Relaxed structures: MgCuInTe3

In MgCuInTe3, every In atom was replaced by Al or Ga. Each began in the structure of MgCuInTe3, and the atoms and the lattice relaxed within its symmetry.

MgCuInTe3 (Cm), relaxed in PBEsol (our DFT code):
{"group": "Cm", "cell": {"a": 14.719, "b": 4.434, "c": 6.263, "beta": 115.17}, "sites": [["Cu", "2a", 0.0008, 0, 0.9998], ["In", "2a", 0.1639, 0.5, 0.6372], ["Mg", "2a", 0.3393, 0, 0.3237], ["Te", "2a", 0.1567, 0, 0.9126], ["Te", "2a", 0.3466, 0.5, 0.5985], ["Te", "2a", 0.4997, 0, 0.201]]}

MgCuInTe3 (Cm), relaxed in N12 (VASP):
{"group": "Cm", "cell": {"a": 14.739, "b": 4.447, "c": 6.27, "beta": 115.17}, "sites": [["Cu", "2a", 0.0004, 0, 0.001], ["In", "2a", 0.1642, 0.5, 0.6907], ["Mg", "2a", 0.3394, 0, 0.3545], ["Te", "2a", 0.1584, 0, 0.4043], ["Te", "2a", 0.3452, 0.5, 0.0968], ["Te", "2a", 0.4994, 0, 0.7937]]}

MgCuInTe3 (Cm), relaxed in LDA (GPAW):
{"group": "Cm", "cell": {"a": 14.532, "b": 4.374, "c": 6.187, "beta": 115.17}, "sites": [["Cu", "2a", 0.0008, 0, 0.9993], ["In", "2a", 0.1638, 0.5, 0.6374], ["Mg", "2a", 0.3393, 0, 0.3235], ["Te", "2a", 0.1566, 0, 0.9126], ["Te", "2a", 0.3466, 0.5, 0.5991], ["Te", "2a", 0.4998, 0, 0.2009]]}

MgCuAlTe3 (Cm), relaxed in PBEsol (our DFT code):
{"group": "Cm", "cell": {"a": 14.38, "b": 4.324, "c": 6.17, "beta": 115.28}, "sites": [["Al", "2a", 0.1639, 0.5, 0.6359], ["Cu", "2a", 0.0039, 0, 0.0024], ["Mg", "2a", 0.3365, 0, 0.3216], ["Te", "2a", 0.0068, 0.5, 0.2212], ["Te", "2a", 0.1564, 0, 0.8868], ["Te", "2a", 0.3396, 0.5, 0.6049]]}

MgCuAlTe3 (Cm), relaxed in r2SCAN (our DFT code):
{"group": "Cm", "cell": {"a": 14.475, "b": 4.351, "c": 6.209, "beta": 115.32}, "sites": [["Al", "2a", 0.164, 0.5, 0.636], ["Cu", "2a", 0.0038, 0, 0.0018], ["Mg", "2a", 0.3366, 0, 0.3223], ["Te", "2a", 0.0068, 0.5, 0.2253], ["Te", "2a", 0.1579, 0, 0.8864], ["Te", "2a", 0.3378, 0.5, 0.6009]]}

MgCuAlTe3 (Cm), relaxed in N12 (VASP):
{"group": "Cm", "cell": {"a": 14.374, "b": 4.316, "c": 6.175, "beta": 115.3}, "sites": [["Al", "2a", 0.1641, 0.5, 0.636], ["Cu", "2a", 0.0037, 0, 0.0022], ["Mg", "2a", 0.3364, 0, 0.322], ["Te", "2a", 0.007, 0.5, 0.2268], ["Te", "2a", 0.1581, 0, 0.8853], ["Te", "2a", 0.3376, 0.5, 0.6005]]}

MgCuGaTe3 (Cm), relaxed in PBEsol (our DFT code):
{"group": "Cm", "cell": {"a": 14.381, "b": 4.332, "c": 6.158, "beta": 115.29}, "sites": [["Cu", "2a", 0.004, 0, 0.0023], ["Ga", "2a", 0.1638, 0.5, 0.6363], ["Mg", "2a", 0.3364, 0, 0.3215], ["Te", "2a", 0.0067, 0.5, 0.2192], ["Te", "2a", 0.1559, 0, 0.8881], ["Te", "2a", 0.3402, 0.5, 0.6053]]}

MgCuGaTe3 (Cm), relaxed in r2SCAN (our DFT code):
{"group": "Cm", "cell": {"a": 14.476, "b": 4.358, "c": 6.2, "beta": 115.33}, "sites": [["Cu", "2a", 0.004, 0, 0.0017], ["Ga", "2a", 0.1638, 0.5, 0.636], ["Mg", "2a", 0.3365, 0, 0.3224], ["Te", "2a", 0.0065, 0.5, 0.2228], ["Te", "2a", 0.1574, 0, 0.8882], ["Te", "2a", 0.3387, 0.5, 0.6017]]}

MgCuGaTe3 (Cm), relaxed in N12 (VASP):
{"group": "Cm", "cell": {"a": 14.402, "b": 4.338, "c": 6.168, "beta": 115.31}, "sites": [["Cu", "2a", 0.0035, 0, 0.002], ["Ga", "2a", 0.1641, 0.5, 0.6366], ["Mg", "2a", 0.3366, 0, 0.3221], ["Te", "2a", 0.0062, 0.5, 0.2231], ["Te", "2a", 0.1576, 0, 0.8889], ["Te", "2a", 0.3388, 0.5, 0.6002]]}

MgCuGaTe3 (Cm), relaxed in LDA (GPAW):
{"group": "Cm", "cell": {"a": 14.217, "b": 4.279, "c": 6.088, "beta": 115.3}, "sites": [["Cu", "2a", 0.0039, 0, 0.0016], ["Ga", "2a", 0.1637, 0.5, 0.6366], ["Mg", "2a", 0.3366, 0, 0.3215], ["Te", "2a", 0.0065, 0.5, 0.2184], ["Te", "2a", 0.1558, 0, 0.8891], ["Te", "2a", 0.3404, 0.5, 0.6056]]}

MgCuGaTe3 (Cm), held on the lattice of MgCuInTe3, relaxed in HSE06 (our DFT code):
{"group": "Cm", "cell": {"a": 14.844, "b": 4.48, "c": 6.321, "beta": 115.17}, "sites": [["Cu", "2a", 0.0039, 0, 0.0038], ["Ga", "2a", 0.164, 0.5, 0.6343], ["Mg", "2a", 0.3365, 0, 0.3233], ["Te", "2a", 0.0072, 0.5, 0.2287], ["Te", "2a", 0.159, 0, 0.885], ["Te", "2a", 0.3364, 0.5, 0.5976]]}

MgCuGaTe3 (Cm), held on the lattice of MgCuInTe3, relaxed in PBEsol (our DFT code):
{"group": "Cm", "cell": {"a": 14.719, "b": 4.434, "c": 6.263, "beta": 115.16}, "sites": [["Cu", "2a", 0.0038, 0, 0.0022], ["Ga", "2a", 0.1636, 0.5, 0.6354], ["Mg", "2a", 0.3369, 0, 0.3228], ["Te", "2a", 0.0074, 0.5, 0.2193], ["Te", "2a", 0.1555, 0, 0.8871], ["Te", "2a", 0.3396, 0.5, 0.6059]]}

MgCuGaTe3 (Cm), held on the lattice of MgCuInTe3, relaxed in r2SCAN (our DFT code):
{"group": "Cm", "cell": {"a": 14.824, "b": 4.469, "c": 6.307, "beta": 115.18}, "sites": [["Cu", "2a", 0.0039, 0, 0.0027], ["Ga", "2a", 0.1638, 0.5, 0.6348], ["Mg", "2a", 0.3368, 0, 0.3235], ["Te", "2a", 0.0072, 0.5, 0.2238], ["Te", "2a", 0.1573, 0, 0.8867], ["Te", "2a", 0.338, 0.5, 0.6013]]}

MgCuGaTe3 (Cm), held on the lattice of MgCuInTe3, relaxed in N12 (VASP):
{"group": "Cm", "cell": {"a": 14.737, "b": 4.448, "c": 6.269, "beta": 115.17}, "sites": [["Cu", "2a", 0.0035, 0, 0.0034], ["Ga", "2a", 0.1641, 0.5, 0.6928], ["Mg", "2a", 0.3368, 0, 0.3506], ["Te", "2a", 0.0069, 0.5, 0.7898], ["Te", "2a", 0.1576, 0, 0.4282], ["Te", "2a", 0.338, 0.5, 0.0763]]}
